Relaxed structures from a DFT study of gaseous NiCp2; name: bis(cyclopentadienyl)nickel

They can include metastable forms and fragments. An ion may have rearranged or come apart. Learned potentials proposed many of the starting structures.

The anion of NiCp2 (10 C, 10 H and 1 Ni atoms, charge -1, doublet), relaxed in ωB97X-D3(BJ):
21
pbc="F F F"
Ni 0.055 0.04 -0.003
C 2.638 0.752 -0.54
C 2.478 -0.253 0.448
C 1.708 -1.317 -0.115
C 1.362 -0.935 -1.454
C 1.937 0.348 -1.7
H 3.144 1.711 -0.4
H 2.884 -0.23 1.462
H 1.499 -2.28 0.355
H 0.834 -1.555 -2.182
H 1.837 0.921 -2.625
C -2.735 -0.409 -0.025
C -2.124 0.818 -0.409
C -1.391 1.317 0.719
C -1.504 0.339 1.763
C -2.358 -0.7 1.299
H -3.341 -1.047 -0.675
H -2.272 1.343 -1.356
H -0.949 2.312 0.813
H -1.083 0.429 2.767
H -2.618 -1.605 1.857
